Relaxed structures from a DFT study of B on Si's site next to interstitial Ni in Si (Fd-3m)

They can include metastable forms, forms that only their symmetry keeps from distorting, and reference structures, such as a clean host or a free molecule. Many lattices were held, and may come from another functional. Learned potentials proposed many of the starting structures, and made any amorphous part.

A supercell with the defect (1 B, 1 Ni and 215 Si atoms, charge -1), relaxed in r2SCAN:
217
Lattice="16.3327 0 0 0 0 16.3327 0 -16.3327 0" pbc="T T T"
Si 11.708 -4.627 0.542
Si 14.127 -2.208 0.576
Si 0.65 -15.684 0.68
Si 6.127 -15.656 0.681
Si 11.569 -15.665 0.681
Si 3.393 -12.939 0.679
Si 8.85 -12.934 0.68
Si 14.288 -12.937 0.677
Si 0.676 -10.206 0.681
Si 6.13 -10.203 0.678
Si 11.572 -10.202 0.678
Si 3.399 -7.483 0.68
Si 8.874 -7.459 0.673
Si 14.293 -7.47 0.683
Si 0.668 -4.765 0.681
Si 6.131 -4.761 0.678
Si 3.397 -2.045 0.678
Si 8.862 -2.04 0.684
Si 4.762 -14.294 2.04
Si 10.212 -14.296 2.037
Si 15.646 -14.3 2.04
Si 2.039 -11.57 2.039
Si 7.488 -11.569 2.039
Si 12.93 -11.569 2.037
Si 4.764 -8.845 2.039
Si 10.212 -8.838 2.038
Si 15.647 -8.842 2.038
Si 2.037 -6.121 2.038
Si 7.495 -6.121 2.038
Si 12.919 -6.077 1.994
Si 4.764 -3.403 2.038
Si 10.258 -3.415 1.992
Si 15.61 -3.395 1.994
Si 2.034 -0.687 2.041
Si 7.49 -0.685 2.039
Si 12.939 -0.725 1.993
Si 3.399 -15.657 3.4
Si 8.848 -15.654 3.402
Si 14.282 -15.682 3.376
Si 0.676 -12.935 3.4
Si 6.124 -12.931 3.401
Si 11.57 -12.934 3.4
Si 3.402 -10.209 3.401
Si 8.85 -10.205 3.399
Si 14.29 -10.206 3.4
Si 0.678 -7.486 3.402
Si 6.128 -7.482 3.399
Si 11.577 -7.459 3.375
Si 3.399 -4.764 3.401
Si 8.876 -4.756 3.374
Si 14.294 -4.767 3.389
Si 0.652 -2.051 3.377
Si 6.128 -2.043 3.4
Si 11.566 -2.041 3.388
Si 12.932 -14.307 4.749
Si 12.928 -8.833 4.749
Si 7.502 -3.406 4.748
Si 12.931 -3.403 4.75
Si 2.04 -14.293 4.763
Si 7.487 -14.292 4.762
Si 4.764 -11.569 4.763
Si 10.211 -11.569 4.761
Si 15.649 -11.57 4.761
Si 2.04 -8.846 4.762
Si 7.488 -8.845 4.762
Si 4.765 -6.123 4.762
Si 10.212 -6.122 4.755
Si 15.649 -6.122 4.76
Si 2.027 -3.402 4.75
Si 4.764 -0.684 4.762
Si 10.211 -0.685 4.76
Si 15.649 -0.685 4.756
Si 0.676 -15.657 6.122
Si 6.125 -15.655 6.125
Si 11.569 -15.657 6.123
Si 3.401 -12.931 6.124
Si 8.849 -12.931 6.125
Si 14.287 -12.938 6.118
Si 0.677 -10.208 6.125
Si 6.125 -10.207 6.124
Si 11.571 -10.203 6.119
Si 3.402 -7.484 6.125
Si 8.851 -7.482 6.121
Si 14.29 -7.484 6.123
Si 0.677 -4.764 6.124
Si 6.131 -4.761 6.119
Si 11.572 -4.761 6.119
Si 3.397 -2.045 6.119
Si 8.849 -2.043 6.123
Si 14.287 -2.046 6.121
Si 4.764 -14.292 7.485
Si 10.21 -14.294 7.487
Si 15.649 -14.293 7.485
Si 2.04 -11.568 7.485
Si 7.487 -11.569 7.486
Si 12.929 -11.571 7.487
Si 4.764 -8.846 7.486
Si 10.211 -8.845 7.485
Si 15.649 -8.845 7.487
Si 2.039 -6.123 7.488
Si 7.488 -6.122 7.485
Si 12.93 -6.121 7.486
Si 4.763 -3.404 7.488
Si 10.212 -3.403 7.486
Si 15.649 -3.403 7.487
Si 2.041 -0.684 7.485
Si 7.487 -0.684 7.486
Si 12.93 -0.684 7.486
Si 3.403 -15.655 8.847
Si 14.289 -15.655 8.85
Si 0.678 -12.93 8.846
Si 6.125 -12.931 8.848
Si 3.401 -10.208 8.848
Si 8.848 -10.208 8.847
Si 6.124 -7.484 8.848
Si 8.849 -15.657 8.851
Si 11.57 -12.939 8.856
Si 14.287 -10.202 8.854
Si 0.676 -7.483 8.852
Si 11.569 -7.483 8.85
Si 3.393 -4.762 8.857
Si 8.85 -4.763 8.85
Si 14.288 -4.761 8.854
Si 0.678 -2.043 8.85
Si 6.131 -2.045 8.854
Si 11.571 -2.046 8.853
Si 2.042 -14.29 10.207
Si 7.487 -14.293 10.21
Si 12.927 -14.31 10.226
Si 4.764 -11.568 10.209
Si 10.21 -11.57 10.21
Si 15.649 -11.568 10.209
Si 2.039 -8.846 10.21
Si 7.487 -8.845 10.209
Si 12.932 -8.833 10.223
Si 4.762 -6.123 10.21
Si 10.212 -6.121 10.213
Si 15.646 -6.123 10.217
Si 2.022 -3.405 10.228
Si 7.5 -3.401 10.223
Si 12.932 -3.401 10.223
Si 4.765 -0.684 10.21
Si 10.208 -0.687 10.215
Si 15.653 -0.68 10.21
Si 0.682 -15.651 11.567
Si 6.127 -15.657 11.574
Si 11.568 -15.682 11.598
Si 3.403 -12.93 11.572
Si 8.85 -12.935 11.573
Si 14.29 -12.933 11.572
Si 0.676 -10.205 11.574
Si 6.125 -10.208 11.572
Si 11.568 -10.206 11.573
Si 3.398 -7.483 11.574
Si 8.848 -7.485 11.571
Si 14.282 -7.46 11.598
Si 0.648 -4.762 11.602
Si 6.126 -4.764 11.573
Si 11.57 -4.765 11.582
Si 8.872 -2.051 11.598
Si 3.399 -2.043 11.572
Si 14.294 -2.035 11.583
Si 4.765 -14.292 12.933
Si 10.209 -14.299 12.936
Si 15.653 -14.293 12.929
Si 2.04 -11.568 12.933
Si 7.488 -11.57 12.933
Si 12.93 -11.57 12.933
Si 4.763 -8.845 12.933
Si 10.211 -8.842 12.934
Si 15.648 -8.839 12.934
Si 2.033 -6.124 12.937
Si 7.49 -6.122 12.934
Si 4.763 -3.403 12.933
Si 2.041 -0.678 12.929
Si 7.494 -0.684 12.934
Si 12.939 -6.077 12.974
Si 10.256 -3.395 12.973
Si 15.601 -3.419 12.982
Si 12.909 -0.729 12.98
Si 3.401 -15.654 14.293
Si 8.873 -15.681 14.3
Si 14.295 -15.665 14.286
Si 0.678 -12.933 14.292
Si 6.131 -12.937 14.295
Si 11.571 -12.936 14.294
Si 3.396 -10.202 14.295
Si 8.849 -10.206 14.292
Si 14.287 -10.204 14.295
Si 0.652 -7.46 14.301
Si 6.127 -7.483 14.293
Si 11.566 -7.471 14.29
Si 3.396 -4.761 14.295
Si 8.861 -4.767 14.289
Si 0.67 -2.037 14.286
Si 6.129 -2.046 14.295
Si 14.124 -4.66 14.458
Ni 14.033 -2.289 14.535
Si 11.67 -2.208 14.457
Si 15.609 -6.076 15.643
Si 10.255 -0.723 15.644
Si 2.023 -14.31 15.655
Si 7.5 -14.306 15.651
Si 12.931 -14.306 15.65
Si 4.762 -11.571 15.653
Si 10.211 -11.569 15.652
Si 15.649 -11.569 15.652
Si 2.026 -8.833 15.651
Si 7.5 -8.832 15.655
Si 12.931 -8.832 15.651
Si 4.764 -6.121 15.652
Si 10.255 -6.078 15.664
B 12.878 -3.456 15.706
Si 2.028 -3.401 15.652
Si 7.501 -3.402 15.652
Si 4.764 -0.684 15.652
Si 15.603 -0.732 15.668

A supercell with the defect (1 Ni and 216 Si atoms), relaxed in r2SCAN:
217
Lattice="16.3327 0 0 0 0 16.3327 0 -16.3327 0" pbc="T T T"
Si 6.122 -15.651 0.683
Si 11.575 -15.659 0.675
Si 0.684 -15.626 0.707
Si 3.403 -12.928 0.681
Si 8.848 -12.931 0.682
Si 14.286 -12.921 0.684
Si 0.68 -10.209 0.679
Si 6.126 -10.21 0.681
Si 11.567 -10.205 0.683
Si 3.406 -7.49 0.679
Si 8.844 -7.487 0.681
Si 14.29 -7.487 0.681
Si 0.69 -4.774 0.67
Si 6.125 -4.764 0.679
Si 11.542 -4.77 0.708
Si 3.403 -2.041 0.681
Si 8.837 -2.037 0.684
Si 14.291 -2.045 0.715
Si 4.762 -14.29 2.043
Si 10.213 -14.296 2.037
Si 2.041 -11.568 2.042
Si 7.487 -11.57 2.042
Si 12.928 -11.563 2.045
Si 4.766 -8.849 2.042
Si 10.207 -8.845 2.043
Si 15.652 -8.848 2.041
Si 2.047 -6.129 2.04
Si 7.485 -6.124 2.041
Si 12.93 -6.126 2.046
Si 4.765 -3.402 2.041
Si 15.666 -3.416 2.029
Si 2.043 -0.68 2.045
Si 7.481 -0.678 2.046
Si 15.64 -14.278 2.054
Si 10.195 -3.39 2.054
Si 12.928 -0.678 2.055
Si 3.403 -15.652 3.405
Si 8.847 -15.651 3.402
Si 14.286 -15.649 3.413
Si 0.68 -12.925 3.409
Si 6.125 -12.93 3.403
Si 11.568 -12.931 3.402
Si 3.402 -10.208 3.403
Si 8.846 -10.208 3.403
Si 14.291 -10.206 3.405
Si 0.681 -7.487 3.401
Si 6.125 -7.486 3.403
Si 11.568 -7.487 3.406
Si 3.404 -4.765 3.401
Si 8.841 -4.764 3.408
Si 14.296 -4.763 3.399
Si 0.679 -2.046 3.399
Si 6.123 -2.042 3.405
Si 11.565 -2.037 3.412
Si 2.041 -14.291 4.765
Si 7.487 -14.29 4.763
Si 12.927 -14.287 4.769
Si 4.764 -11.569 4.763
Si 10.207 -11.57 4.762
Si 15.652 -11.565 4.768
Si 2.042 -8.847 4.763
Si 7.486 -8.847 4.763
Si 12.93 -8.847 4.765
Si 4.764 -6.125 4.763
Si 10.208 -6.124 4.765
Si 15.653 -6.126 4.761
Si 2.043 -3.403 4.761
Si 7.482 -3.402 4.767
Si 12.933 -3.403 4.761
Si 4.765 -0.68 4.765
Si 10.204 -0.678 4.769
Si 15.653 -0.683 4.762
Si 0.68 -15.654 6.124
Si 6.125 -15.652 6.124
Si 11.567 -15.651 6.128
Si 3.402 -12.93 6.125
Si 8.846 -12.93 6.125
Si 14.291 -12.928 6.127
Si 0.681 -10.206 6.128
Si 6.125 -10.208 6.125
Si 11.568 -10.21 6.124
Si 3.403 -7.487 6.125
Si 8.847 -7.486 6.125
Si 14.292 -7.487 6.123
Si 0.683 -4.766 6.122
Si 6.122 -4.765 6.127
Si 11.571 -4.764 6.124
Si 3.404 -2.043 6.123
Si 8.844 -2.042 6.127
Si 14.292 -2.043 6.124
Si 4.766 -14.29 7.484
Si 10.207 -14.29 7.487
Si 15.652 -14.292 7.485
Si 2.042 -11.569 7.486
Si 7.486 -11.569 7.486
Si 12.93 -11.568 7.486
Si 4.765 -8.847 7.485
Si 10.208 -8.849 7.484
Si 15.653 -8.845 7.487
Si 2.043 -6.126 7.485
Si 7.486 -6.125 7.486
Si 12.931 -6.128 7.481
Si 4.763 -3.403 7.487
Si 10.209 -3.402 7.484
Si 15.655 -3.405 7.481
Si 2.046 -0.681 7.481
Si 7.485 -0.68 7.485
Si 12.93 -0.681 7.484
Si 3.406 -15.654 8.844
Si 8.844 -15.652 8.846
Si 14.29 -15.653 8.846
Si 0.681 -12.932 8.846
Si 6.125 -12.93 8.847
Si 11.568 -12.928 8.846
Si 3.403 -10.209 8.847
Si 8.847 -10.208 8.847
Si 14.292 -10.21 8.845
Si 0.681 -7.484 8.849
Si 6.125 -7.487 8.847
Si 11.57 -7.49 8.843
Si 3.401 -4.766 8.848
Si 8.848 -4.765 8.846
Si 14.295 -4.77 8.839
Si 0.686 -2.046 8.839
Si 6.127 -2.043 8.845
Si 11.569 -2.041 8.846
Si 2.046 -14.292 10.203
Si 7.485 -14.291 10.209
Si 12.93 -14.288 10.207
Si 4.764 -11.569 10.207
Si 10.208 -11.568 10.209
Si 15.653 -11.571 10.206
Si 12.931 -8.851 10.204
Si 2.042 -8.847 10.207
Si 7.486 -8.847 10.207
Si 4.765 -6.126 10.207
Si 10.21 -6.129 10.203
Si 15.654 -6.123 10.209
Si 2.04 -3.404 10.209
Si 7.488 -3.403 10.206
Si 12.934 -3.41 10.194
Si 4.768 -0.681 10.204
Si 10.204 -0.68 10.206
Si 15.661 -0.683 10.194
Si 14.291 -2.042 11.546
Si 0.69 -15.663 11.559
Si 6.125 -15.654 11.57
Si 11.542 -15.627 11.565
Si 3.404 -12.932 11.568
Si 8.841 -12.925 11.57
Si 14.295 -12.934 11.57
Si 0.683 -10.212 11.567
Si 6.122 -10.206 11.568
Si 11.57 -10.209 11.57
Si 3.401 -7.485 11.568
Si 8.848 -7.487 11.568
Si 14.295 -7.495 11.563
Si 0.672 -4.756 11.577
Si 6.128 -4.766 11.567
Si 11.58 -4.774 11.559
Si 3.411 -2.046 11.563
Si 8.85 -2.046 11.57
Si 4.765 -14.292 12.93
Si 10.195 -14.278 12.943
Si 15.666 -14.302 12.916
Si 2.043 -11.571 12.929
Si 7.482 -11.565 12.93
Si 12.933 -11.571 12.929
Si 15.655 -8.852 12.927
Si 4.762 -8.844 12.929
Si 10.209 -8.848 12.93
Si 2.04 -6.123 12.928
Si 7.488 -6.126 12.929
Si 12.934 -6.138 12.922
Si 4.769 -3.405 12.927
Si 10.221 -3.416 12.916
Si 15.639 -3.389 12.943
Si 2.056 -0.683 12.922
Si 7.488 -0.683 12.929
Si 12.916 -0.663 12.868
Si 3.403 -15.653 14.292
Si 8.837 -15.649 14.296
Si 14.293 -15.618 14.289
Si 0.68 -12.934 14.287
Si 6.123 -12.928 14.292
Si 11.566 -12.921 14.296
Si 3.404 -10.21 14.29
Si 8.844 -10.206 14.292
Si 14.292 -10.209 14.291
Si 0.686 -7.495 14.288
Si 6.127 -7.487 14.29
Si 11.569 -7.487 14.293
Si 3.411 -4.77 14.288
Si 8.851 -4.763 14.287
Si 14.291 -4.788 14.291
Si 0.705 -2.042 14.291
Si 6.125 -2.043 14.29
Si 11.535 -2.045 14.291
Ni 13.755 -1.509 14.828
Si 15.653 -11.571 15.65
Si 15.66 -6.138 15.649
Si 2.055 -3.41 15.649
Si 7.488 -3.403 15.65
Si 2.042 -14.288 15.652
Si 7.481 -14.287 15.655
Si 12.928 -14.278 15.654
Si 4.764 -11.568 15.652
Si 10.204 -11.563 15.654
Si 2.045 -8.851 15.651
Si 7.484 -8.847 15.652
Si 12.93 -8.848 15.652
Si 4.768 -6.128 15.651
Si 10.204 -6.126 15.652
Si 12.913 -3.467 15.669
Si 4.765 -0.681 15.652
Si 10.195 -0.678 15.654
Si 15.715 -0.663 15.667
